Relaxed surfaces of ZrS (P4/nmm)

Miller indices refer to the conventional cell with roughly a = 3.6 Å, c = 5.6 Å. A slab's termination, or an adsorbate's site, needn't be the most stable one. Unless it was free, the lattice is the bulk crystal's, which may come from another functional.

A (001) slab (4 S and 4 Zr atoms), relaxed in r2SCAN:
8
Lattice="3.6019 0 0 0 3.6019 0 0 0 23.8437" pbc="T T F"
S 2.701 2.701 7.463
Zr 0.9 0.9 8.183
Zr 2.701 2.701 10.182
S 0.9 0.9 10.777
S 2.701 2.701 13.066
Zr 0.9 0.9 13.662
Zr 2.701 2.701 15.661
S 0.9 0.9 16.381

A (001) slab with H added as an adsorbate (1 H, 16 S and 16 Zr atoms), relaxed in r2SCAN with the first 16 atoms held:
33
Lattice="7.2037 0 0 0 7.2037 0 0 0 23.8437" pbc="T T F"
S 2.701 2.701 6.213
S 6.303 2.701 6.213
S 2.701 6.303 6.213
S 6.303 6.303 6.213
Zr 0.9 0.9 6.933
Zr 4.502 0.9 6.933
Zr 0.9 4.502 6.933
Zr 4.502 4.502 6.933
Zr 2.701 2.701 8.932
Zr 6.303 2.701 8.932
Zr 2.701 6.303 8.932
Zr 6.303 6.303 8.932
S 0.9 0.9 9.527
S 4.502 0.9 9.527
S 0.9 4.502 9.527
S 4.502 4.502 9.527
S 2.701 2.701 11.752
S 6.303 2.701 11.849
S 2.701 6.303 11.849
S 6.303 6.303 11.866
Zr 0.947 0.947 12.406
Zr 4.456 0.947 12.406
Zr 0.947 4.456 12.406
Zr 4.456 4.456 12.406
Zr 6.303 2.701 14.435
Zr 2.701 6.303 14.435
Zr 6.303 6.303 14.425
Zr 2.701 2.701 14.674
S 0.871 0.871 15.095
S 4.531 0.871 15.095
S 0.871 4.531 15.095
S 4.531 4.531 15.095
H 2.701 2.701 16.525

A (001) slab with OH added as an adsorbate (1 H, 1 O, 16 S and 16 Zr atoms), relaxed in r2SCAN with the first 16 atoms held:
34
Lattice="7.2037 0 0 0 7.2037 0 0 0 23.8437" pbc="T T F"
S 2.701 2.701 6.213
S 6.303 2.701 6.213
S 2.701 6.303 6.213
S 6.303 6.303 6.213
Zr 0.9 0.9 6.933
Zr 4.502 0.9 6.933
Zr 0.9 4.502 6.933
Zr 4.502 4.502 6.933
Zr 2.701 2.701 8.932
Zr 6.303 2.701 8.932
Zr 2.701 6.303 8.932
Zr 6.303 6.303 8.932
S 0.9 0.9 9.527
S 4.502 0.9 9.527
S 0.9 4.502 9.527
S 4.502 4.502 9.527
S 6.308 2.702 11.83
S 2.703 6.307 11.831
S 6.31 6.309 11.78
S 2.704 2.704 11.906
Zr 0.901 0.901 12.413
Zr 4.519 0.89 12.39
Zr 0.889 4.517 12.39
Zr 4.511 4.51 12.392
Zr 6.293 2.692 14.416
Zr 2.694 6.29 14.416
Zr 6.298 6.296 14.366
Zr 2.691 2.69 14.824
S 0.85 0.848 15.095
S 4.543 0.842 15.059
S 0.843 4.541 15.06
S 4.542 4.54 15.064
O 2.739 2.737 16.809
H 2.22 2.198 17.407

A (001) slab (16 S and 16 Zr atoms), relaxed in r2SCAN with the first 16 atoms held:
32
Lattice="7.2037 0 0 0 7.2037 0 0 0 23.8437" pbc="T T F"
S 2.701 2.701 6.213
S 6.303 2.701 6.213
S 2.701 6.303 6.213
S 6.303 6.303 6.213
Zr 0.9 0.9 6.933
Zr 4.502 0.9 6.933
Zr 0.9 4.502 6.933
Zr 4.502 4.502 6.933
Zr 2.701 2.701 8.932
Zr 6.303 2.701 8.932
Zr 2.701 6.303 8.932
Zr 6.303 6.303 8.932
S 0.9 0.9 9.527
S 4.502 0.9 9.527
S 0.9 4.502 9.527
S 4.502 4.502 9.527
S 2.702 2.702 11.831
S 6.305 2.703 11.827
S 2.703 6.305 11.827
S 6.304 6.304 11.823
Zr 0.896 0.897 12.375
Zr 4.509 0.899 12.375
Zr 0.898 4.508 12.376
Zr 4.507 4.506 12.375
Zr 2.694 2.693 14.401
Zr 6.3 2.695 14.4
Zr 2.697 6.297 14.4
Zr 6.297 6.296 14.399
S 0.896 0.894 15.085
S 4.497 0.896 15.083
S 0.897 4.496 15.083
S 4.496 4.494 15.082
